Relaxed structures from a DFT study of an adlayer of SiCl on Si-terminated TiSi(210) (axes b < c < a)

They can include metastable forms and reference structures, such as a clean host or a free molecule. Learned potentials proposed many of the starting structures, and made any amorphous part.

A slab (Cl12Si44Ti32), relaxed in rev-vdW-DF2 with the first 36 atoms held:
88
Lattice="10.9641 0 0 -4.5495 8.8918 0 0 0 25" pbc="T T F"
Si -0.157 1.901 6
Si 4.657 3.206 6
Si -2.432 6.347 6
Si 2.382 7.652 6
Ti 2.087 3.151 6.142
Ti 6.984 4.295 6.142
Ti -0.188 7.597 6.142
Ti 4.709 8.741 6.142
Ti 1.447 0.019 6.636
Ti 6.344 1.162 6.636
Ti -0.828 4.465 6.636
Ti 4.069 5.608 6.636
Si 3.774 1.107 6.778
Si 8.588 2.413 6.778
Si 1.499 5.553 6.778
Si 6.313 6.859 6.778
Si 8.401 0.67 8.426
Si 2.251 1.975 8.426
Si 6.126 5.116 8.426
Si -0.024 6.421 8.426
Ti -0.319 1.92 8.568
Ti 4.578 3.064 8.568
Ti -2.594 6.366 8.568
Ti 2.303 7.51 8.568
Ti 7.73 3.234 9.062
Ti 1.663 4.377 9.062
Ti 5.455 7.68 9.062
Ti -0.612 8.823 9.062
Si 6.182 1.181 9.204
Si -0.907 4.322 9.204
Si 3.907 5.627 9.204
Si -3.182 8.768 9.204
Si -0.155 0.744 10.852
Si 3.72 3.885 10.852
Si -2.43 5.19 10.852
Si 1.445 8.331 10.852
Ti 8.249 0.655 11.046
Ti 2.161 1.848 11.031
Ti 5.972 5.106 11.025
Ti -0.088 6.28 10.979
Ti -2.989 7.589 11.443
Ti -0.75 3.133 11.49
Ti 3.074 6.468 11.487
Ti 5.332 2.025 11.582
Si -0.753 8.855 11.616
Si 1.506 4.391 11.669
Si 5.409 7.526 11.739
Si 7.657 3.079 11.758
Si -1.016 7.08 13.19
Ti -0.164 0.668 13.309
Ti 3.596 3.957 13.309
Ti 1.337 8.307 13.309
Ti -2.476 5.043 13.39
Si 1.403 2.71 13.451
Si 6.149 4.022 13.496
Si 3.94 8.387 13.49
Ti 2.998 0.682 13.99
Ti 0.668 5.403 13.961
Si -3.208 7.646 13.996
Si -0.808 3.242 14.07
Si 2.989 6.293 14.15
Si 5.267 1.802 14.272
Ti 7.867 1.844 14.313
Ti 5.527 6.399 14.521
Si -0.162 7.813 15.316
Si 3.293 2.768 15.401
Si 10.107 1.208 15.624
Si 7.757 5.929 15.719
Si 8.448 3.706 15.847
Si 6.285 2.535 16.302
Si 2.057 0.484 16.363
Si 1.446 5.884 16.448
Si 8.091 0.346 16.574
Si 5.766 4.839 16.569
Si 3.744 6.829 16.639
Si 6.401 8.11 16.576
Cl 0.471 2.296 16.989
Cl -1.931 6.651 17.234
Cl 3.226 3.672 17.295
Cl 0.902 8.09 17.264
Cl 9.018 3.696 17.833
Cl 5.662 1.996 18.21
Cl 2.832 0.683 18.302
Cl 0.756 5.209 18.335
Cl 8.349 0.81 18.587
Cl 6.219 5.018 18.59
Cl 3.611 6.572 18.739
Cl 6.433 8.103 18.663
